Relaxed point defects in RbHoS2 (R-3m)

Each is one defect in a periodic cell, named by the atoms that it adds and removes. Nearby atoms may have rearranged, and its site needn't be the most stable one. Unless it was free, the lattice is the bulk crystal's, which may come from another functional.

P in place of one S atom (Ho12PRb12S23, charge +1), relaxed in r2SCAN+rVV10:
48
Lattice="-8.0369 2.3201 -7.6116 -2.0092 -8.1202 -7.6116 -10.0461 1.16 7.6116" pbc="T T T"
S -11.6 -4.905 -12.249
Ho -9.823 -3.114 -11.374
P -10.431 -5.576 -10.414
S -6.098 -5.8 -9.959
S -12.04 -2.207 -9.955
S -7.908 -2.195 -9.893
Rb -16.078 -4.641 -7.618
Rb -12.126 -4.582 -7.645
Rb -8.099 -4.62 -7.649
Rb -10.054 -1.172 -7.623
Rb -8.026 2.291 -7.58
S -7.949 -6.952 -5.291
S -5.988 -3.576 -5.284
S -14.089 -3.493 -5.283
S -10.049 -3.512 -5.287
S -18.044 -3.393 -5.287
S -12.146 -0.091 -5.334
S -8.074 -0.107 -5.305
Ho -6.081 1.201 -3.92
Ho -14.095 -5.799 -3.808
Ho -10.023 -5.806 -3.831
Ho -12.1 -2.439 -3.816
Ho -7.997 -2.386 -3.842
Ho -16.043 -2.299 -3.818
Ho -4.048 -2.262 -3.812
Ho -10.221 0.768 -3.784
Ho -14.088 1.15 -3.821
Ho -5.997 -5.827 -3.698
S -6.068 -1.084 -2.368
S -12.113 2.247 -2.353
S -12.057 -4.692 -2.335
S -8.005 -4.685 -2.347
S -10.045 -1.344 -2.294
S -14.037 -1.19 -2.349
S -2.008 -1.135 -2.35
S -16.058 2.346 -2.342
Rb -14.039 -3.529 -0.012
Rb -10.03 -3.522 0.007
Rb -6.093 -3.457 -0.034
Rb -15.995 -0.005 0.019
Rb -12.054 0.036 -0.019
Rb -3.991 -0.026 -0.023
Rb -8.066 0.082 -0.041
S -8.057 -2.279 2.318
S -12.051 -2.185 2.286
S -14.084 1.199 2.321
S -10.041 1.215 2.31
Ho -9.994 -1.037 3.785

P in place of one S atom (Ho12PRb12S23, charge +3), loosely relaxed in r2SCAN+rVV10:
48
Lattice="-8.0369 2.3201 -7.6116 -2.0092 -8.1202 -7.6116 -10.0461 1.16 7.6116" pbc="T T T"
S -11.681 -4.764 -12.582
S -8.409 -4.717 -12.561
Ho -10.026 -2.731 -11.251
P -10.054 -5.304 -11.242
S -6.138 -5.861 -9.952
S -12.138 -2.198 -9.871
S -7.953 -2.171 -9.853
Rb -16.059 -4.667 -7.63
Rb -4.002 -4.717 -7.59
Rb -12.086 -4.586 -7.59
Rb -8.067 -4.624 -7.594
Rb -10.061 -1.149 -7.578
S -7.959 -6.975 -5.267
S -5.995 -3.572 -5.256
S -10.066 -3.511 -5.271
S -12.125 -0.101 -5.317
S -8.021 -0.147 -5.306
S -14.162 -3.487 -5.234
Ho -10.179 0.81 -3.921
Ho -5.917 0.891 -3.893
Ho -14.055 -5.796 -3.774
Ho -10.023 -5.802 -3.817
Ho -12.097 -2.434 -3.791
Ho -8.043 -2.419 -3.829
Ho -4.07 -2.251 -3.817
Ho -14.064 1.145 -3.801
Ho -6.071 -5.799 -3.708
Ho -16.035 -2.292 -3.669
S -2.019 -1.168 -2.363
S -11.933 2.255 -2.403
S -12.052 -4.69 -2.315
S -8.031 -4.687 -2.309
S -10.033 -1.252 -2.321
S -14.043 -1.195 -2.313
S -6.064 -1.176 -2.314
S -16.012 2.333 -2.343
Rb -12.019 0.079 -0.074
Rb -18.056 3.369 -0.05
Rb -10.076 -3.552 0.035
Rb -6.126 -3.484 0.043
Rb -15.985 -0.039 0.02
Rb -3.97 -0.036 0.003
Rb -8.043 -0.026 0.053
S -12.051 -2.067 2.218
S -14.025 1.162 2.287
S -10.03 1.226 2.323
S -8.064 -2.367 2.383
Ho -9.967 -1.004 3.794

P in place of one S atom (Ho12PRb12S23, charge +2, atomic moments summing to 0.5 μB), loosely relaxed in r2SCAN+rVV10:
48
Lattice="-8.0369 2.3201 -7.6116 -2.0092 -8.1202 -7.6116 -10.0461 1.16 7.6116" pbc="T T T"
S -11.654 -4.875 -12.362
Ho -9.824 -3.03 -11.436
P -10.566 -5.491 -10.595
S -12.009 -2.251 -9.959
S -6.096 -5.813 -9.946
S -7.931 -2.199 -9.894
Rb -16.077 -4.637 -7.615
Rb -12.102 -4.583 -7.6
Rb -8.061 -4.61 -7.61
Rb -10.036 -1.156 -7.612
Rb -8.004 2.282 -7.596
S -12.194 -0.118 -5.365
S -7.95 -6.957 -5.278
S -5.991 -3.557 -5.259
S -14.1 -3.505 -5.27
S -10.043 -3.501 -5.275
S -18.098 -3.437 -5.214
S -8.059 -0.05 -5.246
Ho -10.289 0.725 -3.85
Ho -5.945 1.114 -3.924
Ho -14.064 -5.801 -3.786
Ho -10.021 -5.806 -3.829
Ho -12.111 -2.443 -3.807
Ho -8.011 -2.375 -3.825
Ho -16.045 -2.303 -3.795
Ho -4.036 -2.276 -3.793
Ho -14.101 1.142 -3.817
Ho -6.033 -5.803 -3.701
S -6.051 -1.095 -2.357
S -12.053 2.249 -2.368
S -12.05 -4.69 -2.329
S -8.015 -4.675 -2.342
S -10.055 -1.324 -2.293
S -14.046 -1.189 -2.34
S -1.998 -1.144 -2.346
S -16.04 2.345 -2.336
Rb -14.039 -3.517 -0.005
Rb -10.032 -3.539 0.016
Rb -6.102 -3.487 -0.037
Rb -16.009 -0.006 0.021
Rb -8.057 0.025 0.003
Rb -3.981 -0.028 -0.01
Rb -12.051 0.055 -0.041
S -8.057 -2.304 2.332
S -12.047 -2.124 2.259
S -14.056 1.182 2.315
S -10.037 1.218 2.316
Ho -9.977 -1.024 3.796
